Relaxed structures: Pt3Tl on amorphous SiO2

The learned potential PET-MAD made the oxide and the electrode by melting and quenching. DFT then relaxed the atoms toward forces of 0.1 eV/Å.

A periodic stack of oxide and electrode (O68Pt50Si34Tl16), relaxed in r2SCAN:
168
Lattice="10.5 0 0 0 10.5 0 0 0 25.3159" pbc="T T T"
Si 6.372 5.57 0.279
Si 3.624 6.694 0.422
O 8.759 3.309 0.45
O 2.758 5.356 0.789
O 5.174 0.05 0.869
Si 3.824 0.986 0.885
O 5.134 6.386 0.858
Si 0.125 7.869 0.907
O 7.765 0.209 0.954
O 0.4 6.277 0.994
O 9.006 8.037 0.952
O 2.544 0.067 1.226
O 3.179 7.997 1.238
O 0.696 3.596 1.26
O 7.556 5.729 1.381
Si 1.34 5.084 1.521
Si 9.707 3.087 1.742
O 3.912 2.148 2.025
Si 8.17 7.097 1.974
Si 2.443 9.179 2.034
O 0.88 8.716 2.089
O 9.573 1.532 2.286
Si 8.08 0.83 2.41
O 7.121 2.105 2.644
O 6.968 7.939 2.647
O 9.21 4.08 2.915
O 1.441 5.147 3.139
O 9.311 6.813 3.075
O 5.42 3.98 3.323
O 3.208 9.508 3.448
Si 4.225 2.817 3.481
O 7.725 10.252 3.594
Si 6.522 2.886 3.922
O 3.229 7.01 3.882
Si 7.066 8.799 4.014
O 2.853 3.228 4.234
O 5.256 1.936 4.461
Si 9.204 4.097 4.533
Si 1.642 4.278 4.494
Si 3.901 8.425 4.458
O 5.51 8.742 4.599
Si 9.436 7.046 4.657
O 7.774 3.328 4.883
O 0.225 3.546 4.892
O 0.499 7.446 4.977
O 8.202 8.095 4.997
Si 2.083 6.98 5.113
O 9.091 5.561 5.24
O 2.03 5.42 5.605
O 2.964 8.213 5.848
Tl 2.208 0.928 7.118
Tl 5.647 5.808 7.177
Tl 7.325 1.133 7.428
Tl 9.538 9.232 7.682
Pt 10.101 1.728 8.103
Tl 10.063 4.558 8.06
Tl 1.746 8.171 9.025
Tl 3.95 3.076 9.193
Pt 3.929 0.387 9.439
Pt 6.523 9.61 9.482
Pt 6.44 4.324 9.631
Pt 6.517 6.948 9.583
Pt 1.188 0.261 9.734
Pt 4.1 5.717 9.671
Pt 1.325 5.664 9.85
Pt 6.312 1.687 9.908
Pt 1.254 2.977 9.873
Pt 4.309 8.301 10.031
Pt 8.88 0.331 10.092
Pt 8.698 2.977 10.167
Pt 8.756 8.169 10.205
Pt 8.626 5.597 10.388
Pt 2.862 4.342 11.7
Pt 2.748 7.015 11.732
Pt 2.618 9.66 11.723
Pt 2.972 1.733 11.756
Pt 5.26 10.294 11.787
Pt 10.459 1.654 11.945
Pt 10.396 4.289 11.892
Pt 10.404 6.922 11.914
Pt 10.448 9.521 11.929
Pt 7.734 9.479 12.219
Pt 7.527 2.004 12.266
Tl 5.275 3.312 12.699
Tl 6.724 6.868 12.739
Pt 4.33 5.746 13.504
Pt 4.274 8.47 13.556
Pt 1.536 2.977 13.751
Pt 1.403 5.591 13.799
Pt 9.187 3.032 13.947
Pt 9.126 5.634 13.926
Pt 1.433 8.26 13.852
Pt 1.359 0.401 13.996
Pt 6.534 0.464 14.047
Pt 3.994 0.656 14.023
Pt 9.23 0.377 14.14
Pt 9.294 8.254 14.137
Pt 5.319 2.696 15.542
Pt 3.076 4.23 15.49
Pt 7.625 4.303 15.641
Pt 2.987 6.87 15.619
Pt 7.569 6.927 15.666
Pt 2.899 9.531 15.83
Pt 7.643 9.491 15.902
Pt 7.847 1.762 15.973
Pt 0.101 2.107 16.016
Pt 5.371 5.457 15.993
Pt 5.271 8.189 16.125
Pt 0.663 7.904 16.412
Tl 2.713 1.737 16.452
Tl 0.371 4.973 16.562
Tl 5.514 0.305 17.182
Tl 9.938 10.25 17.213
Tl 8.118 5.54 18.159
Tl 3.93 6.34 18.23
Tl 2.201 9.132 18.575
O 7.383 0.057 19.538
O 9.206 1.973 19.782
O 1.593 2.274 19.935
O 6.478 7.729 19.987
O 6.758 2.735 20.236
O 4.207 3.002 20.192
Si 7.762 1.467 20.36
Si 6.878 9.248 20.418
O 1.184 6.152 20.474
Si 0.073 2.336 20.568
O 5.668 5.195 20.679
Si 5.547 3.577 20.917
Si 2.855 2.574 20.96
O 10.394 3.854 21.185
Si 6.296 6.605 21.223
Si 1.111 4.871 21.548
O 5.823 9.97 21.481
O 8.014 9.067 21.615
O 0.159 1.181 21.678
O 2.926 7.731 21.72
O 2.397 3.914 21.769
Si 1.42 7.186 21.753
O 7.734 6.166 21.85
O 7.761 1.103 21.977
O 3.191 1.36 21.986
O 0.481 8.449 22.109
O 5.376 7.39 22.316
O 5.374 3.308 22.527
Si 7.15 10.166 22.492
O 1.132 5.934 22.807
Si 3.986 8.011 22.907
Si 0.095 0.984 23.257
O 7.752 3.379 23.34
O 3.818 9.594 23.341
Si 3.085 0.559 23.394
Si 8.303 6.253 23.371
Si 10.179 8.701 23.502
O 8.991 7.661 23.596
O 9.605 10.233 23.592
O 1.516 0.424 23.746
O 10.212 2.432 23.87
Si 6.257 3.132 23.873
O 9.38 5.113 23.856
O 6.804 9.801 24.02
Si 9.094 3.555 24.201
O 3.595 7.079 24.171
O 6.973 6.252 24.273
O 6.284 1.68 24.525
O 3.641 1.461 24.648
O 0.635 8.433 24.791
O 5.875 4.106 25.115
Si 6.502 0.289 25.28

A periodic stack of oxide and electrode (O68Pt50Si34Tl16), relaxed in r2SCAN:
168
Lattice="10.5 0 0 0 10.5 0 0 0 27.2588" pbc="T T T"
O 7.051 7.347 0.019
O 5.471 5.215 0.294
Si 3.73 8.351 0.399
Si 5.383 3.658 0.725
O 6.913 3.136 0.828
O 9.583 3.82 0.799
Si 0.46 4.697 0.898
Si 6.058 6.549 1.004
O 7.433 9.815 1.036
O 1.802 3.833 1.18
O 4.82 7.549 1.286
O 3.008 9.435 1.333
Si 8.351 3.094 1.588
O 8.749 1.542 1.753
O 2.633 1.494 1.865
O 4.405 3.531 2.016
O 0.238 5.739 2.113
Si 8.23 0.083 2.214
Si 2.84 3.066 2.158
O 6.921 6.108 2.301
Si 2.777 0.015 2.499
O 9.489 9.654 2.578
O 8.072 3.814 3.02
O 1.464 10.087 3.307
O 7.251 0.278 3.477
Si 7.593 5.281 3.528
O 3.997 0.081 3.556
Si 0.021 6.207 3.643
O 2.496 3.436 3.685
Si 0.111 9.33 3.69
O 0.374 7.76 3.758
O 8.955 5.997 4.062
O 5.088 7.442 4.227
O 1.089 5.458 4.605
O 0.277 1.858 4.725
O 6.428 5.153 4.667
Si 2.329 4.468 4.912
Si 6.982 0.287 5.067
Si 5.138 6.043 5.11
O 10.09 9.828 5.142
Si 4.1 0.341 5.156
O 3.748 5.223 5.158
O 5.568 1.054 5.361
O 6.758 9.226 5.536
Si 5.382 8.349 5.592
Si 9.882 0.841 5.693
O 2.818 1.157 5.678
O 8.263 1.021 5.789
Si 1.446 1.982 5.932
O 4.175 9.383 5.877
O 1.893 3.524 6.169
O 5.414 6.949 6.489
O 0.379 1.225 6.971
Tl 9.719 5.019 7.518
Tl 9.069 9.167 8.487
Tl 6.338 0.706 8.563
Pt 3.532 0.877 8.996
Pt 5.19 6.672 9.06
Pt 1.381 9.024 9.13
Pt 7.822 6.657 9.199
Pt 4.041 8.955 9.408
Pt 10.437 6.889 9.674
Pt 2.575 6.854 9.846
Pt 1.193 4.588 10.039
Pt 3.799 4.582 9.965
Pt 6.436 4.588 10.08
Pt 6.574 8.78 10.1
Pt 9.07 4.629 10.284
Pt 7.755 2.359 10.408
Pt 5.104 2.346 10.54
Pt 10.352 2.344 10.597
Pt 2.442 2.432 10.774
Pt 10.308 10.285 10.869
Pt 2.409 10.306 11.238
Pt 8.905 8.125 11.529
Pt 7.799 0.043 11.595
Pt 5.541 6.667 11.635
Pt 5.043 10.371 11.617
Pt 2.538 5.764 12.342
Pt 10.399 6.005 12.258
Pt 4.836 4.178 12.465
Pt 3.575 8.241 12.473
Pt 0.952 3.542 12.799
Pt 8.943 2.2 12.894
Pt 0.916 8.698 12.93
Tl 7.52 5.203 12.982
Pt 0.845 0.915 13.065
Pt 3.361 1.793 13.213
Tl 6.218 1.799 13.264
Tl 6.707 8.512 13.444
Pt 4.7 6.405 14.11
Pt 9.181 7.463 14.093
Pt 4.582 10.09 14.29
Pt 2.941 4.169 14.526
Pt 9.626 4.465 14.526
Pt 1.156 6.273 14.684
Tl 9.345 0.217 14.795
Pt 5.703 4.107 14.987
Pt 2.857 8.258 15.173
Pt 2.06 0.274 15.387
Pt 7.838 2.452 15.387
Pt 4.33 1.857 15.721
Tl 0.918 2.666 15.901
Pt 0.392 8.72 15.87
Pt 5.444 8.18 16.059
Pt 8.12 8.734 16.196
Pt 3.57 6.039 16.502
Pt 9.517 6.427 16.538
Tl 6.353 0.289 16.685
Tl 6.796 6.035 17.046
Pt 9.218 3.83 17.172
Pt 6.315 3.377 17.461
Pt 3.571 3.635 17.512
Tl 1.196 5.217 17.759
Tl 2.943 0.927 18.019
Tl 3.462 8.235 18.172
Tl 9.92 9.806 18.181
Tl 8.217 2.083 19.053
Tl 5.043 4.372 19.772
O 0.29 7.63 20.091
O 1.107 2.21 20.728
O 0.634 4.984 20.915
O 1.873 9.976 21.072
Si 0.119 6.472 21.299
Si 0.822 8.713 21.252
Si 0.516 3.494 21.575
Si 1.76 1.02 21.676
O 9.465 3.185 21.835
O 9.954 9.378 21.818
O 9.117 6.356 21.914
O 3.104 1.763 22.257
O 1.106 7.414 22.267
O 6.909 2.995 22.447
O 3.977 7.056 22.537
O 6.776 7.511 22.647
O 8.565 0.811 22.724
Si 8.407 2.397 22.756
O 0.731 0.848 22.933
O 1.341 3.554 22.978
O 3.764 4.436 22.975
Si 9.887 10.444 23.021
Si 8.074 6.644 23.129
Si 2.877 3.086 23.229
Si 5.314 7.6 23.351
O 7.418 5.303 23.722
Si 3.72 5.894 23.712
Si 7.018 3.778 23.915
O 5.101 9.1 23.893
O 8.395 2.958 24.309
O 8.855 7.364 24.334
O 5.07 6.433 24.515
O 9.869 9.776 24.463
O 3.235 2.61 24.725
O 5.745 3.482 24.822
O 2.484 5.899 24.753
O 5.174 0.879 25.13
Si 9.801 8.346 25.198
Si 5.378 9.798 25.325
Si 4.693 2.383 25.39
O 0.766 7.732 25.362
O 6.905 9.504 25.757
Si 1.685 6.578 26.005
O 4.396 9.178 26.437
O 9.192 8.626 26.665
O 0.749 5.493 26.769
O 4.59 2.712 26.946
Si 7.637 8.829 27.035
O 2.693 7.265 27.06

A periodic stack of oxide and electrode (O68Pt50Si34Tl16), relaxed in r2SCAN:
168
Lattice="10.5 0 0 0 10.5 0 0 0 27.8106" pbc="T T T"
O 5.214 2.223 0.144
Si 9.597 8.339 0.924
O 8.211 9.174 0.859
O 3.085 1.071 1.114
Si 6.71 9.677 1.108
Si 5.763 2.087 1.646
O 0.081 9.401 1.602
O 6.548 0.681 1.793
O 9.779 6.973 1.816
O 6.17 8.51 2.074
O 6.381 3.526 2.198
O 0.933 1.142 2.351
O 1.911 6.795 2.402
O 4.098 5.15 2.46
Si 2.53 1.474 2.614
O 4.443 2.378 2.7
Si 10.497 10.448 2.799
Si 0.376 6.418 2.885
Si 4.999 3.932 3.033
O 0.319 4.811 3.097
Si 3.278 6.383 3.18
O 9.025 0.524 3.277
O 2.123 2.915 3.354
O 4.317 7.575 3.491
Si 5.836 8.12 3.57
O 3.067 0.347 3.696
Si 0.771 3.552 4.023
O 0.573 9.706 4.115
O 9.896 2.733 4.317
O 6.823 7.039 4.327
O 0.014 7.053 4.334
O 6.029 9.469 4.458
Si 8.931 1.461 4.622
O 5.21 4.224 4.59
O 2.762 5.953 4.633
O 7.377 1.874 5
Si 3.348 0.328 5.292
O 4.483 1.521 5.431
O 1.326 3.957 5.515
Si 0.457 10.116 5.668
O 9.666 0.615 5.835
Si 2.205 5.24 5.945
Si 7.155 6.902 5.931
Si 10.366 7.182 5.93
O 1.875 0.366 6.04
Si 6.028 1.736 5.962
O 4.076 9.545 6.04
Si 5.712 9.477 6.058
Si 5.186 4.485 6.191
O 8.767 6.81 6.245
O 0.172 8.706 6.441
O 6.305 5.629 6.504
O 1.062 6.244 6.614
O 6.304 0.327 6.744
O 3.643 4.825 6.699
O 6.461 8.187 6.685
O 5.834 3.114 6.822
Tl 8.58 4.097 8.336
Tl 2.821 7.444 9.131
Tl 3.466 1.986 9.292
Tl 7.319 1.242 9.474
Tl 1.09 4.639 9.754
Tl 5.599 5.501 10.232
Tl 0.752 10.385 10.161
Tl 4.932 9.49 10.251
Pt 9.227 5.768 10.507
Tl 8.176 8.207 10.749
Pt 0.592 7.737 10.911
Pt 7.537 3.626 11.023
Pt 5.396 2.027 11.444
Pt 1.381 2.426 11.357
Pt 9.259 1.375 11.476
Pt 3.197 0.553 11.913
Pt 3.056 6.993 11.969
Pt 7.01 10.302 12.059
Pt 9.859 3.861 12.315
Tl 3.342 4.102 12.409
Pt 7.995 5.766 12.838
Pt 9.665 9.348 12.835
Pt 5.347 6.467 12.914
Tl 0.704 6.143 13.08
Pt 1.793 9.01 13.115
Pt 4.58 9.117 13.164
Pt 5.962 3.907 13.274
Pt 0.85 1.007 13.564
Pt 7.064 8.268 13.787
Pt 8.651 1.017 14.02
Pt 5.968 1.337 13.989
Pt 1.226 3.619 14.294
Pt 9.281 7.266 14.648
Tl 3.319 1.218 14.671
Tl 8.659 3.616 14.898
Pt 6.712 5.877 15.194
Tl 3.878 6.168 15.402
Pt 3.163 8.962 15.519
Pt 0.543 9.018 15.559
Pt 1.074 6.063 15.74
Pt 5.674 9.643 15.65
Pt 5.719 3.428 15.822
Pt 8.356 9.505 15.863
Tl 0.083 1.17 16.149
Pt 3.088 3.511 16.211
Pt 7.44 1.425 16.34
Pt 8.904 5.654 16.698
Pt 0.476 3.757 16.957
Pt 4.69 1.347 17.165
Pt 6.992 7.579 17.294
Pt 1.764 7.7 17.731
Pt 9.55 8.034 17.717
Pt 6.413 5.096 17.884
Pt 4.423 7.353 17.917
Pt 3.267 9.778 18.108
Pt 2.244 1.756 18.226
Pt 2.539 5.294 18.184
Pt 5.863 9.729 18.27
Pt 8.36 10.46 18.418
Pt 0.653 10.015 18.451
Pt 6.77 2.457 18.576
Pt 4.367 3.627 18.587
Pt 10.16 1.968 18.741
Pt 8.771 4.078 18.74
Pt 0.086 5.897 18.785
Tl 4.603 1.242 20.247
O 8.073 0.161 20.427
Si 0.584 9.788 20.691
O 7.254 8.196 21.118
O 0.389 0.813 21.27
O 2.007 9.261 21.29
O 9.855 8.921 21.352
Si 8.295 9.44 21.423
O 2.953 6.808 21.732
O 4.658 8.739 21.72
O 5.507 6.216 21.786
Si 5.972 7.772 21.991
Si 3.086 8.393 22.069
O 1.213 3.016 22.305
O 3.524 4.349 22.392
Si 4.067 5.868 22.459
Si 0.671 1.534 22.652
O 7.958 9.911 22.972
Si 2.155 3.98 23.186
O 1.346 5.322 23.627
O 6.376 7.953 23.562
O 1.674 0.683 23.67
O 2.866 8.541 23.684
O 9.948 1.454 23.772
O 4.186 6.32 24.035
Si 7.205 9.185 24.203
O 2.537 3.214 24.56
Si 0.489 0.694 24.822
Si 3.443 7.537 24.825
O 10.307 6.942 24.972
O 6.146 10.136 25.012
Si 1.046 5.901 25.119
O 8.274 8.607 25.277
O 0.128 9.715 25.35
O 2.269 6.812 25.684
Si 9.812 8.332 25.664
O 4.327 8.408 25.861
O 0.806 1.771 26.009
Si 1.716 3.135 25.952
O 0.899 4.558 26.08
Si 5.06 9.815 26.178
O 3.963 0.51 26.423
O 2.832 2.916 27.101
O 9.992 8.003 27.232
Si 3.73 1.654 27.556
O 5.862 9.66 27.573
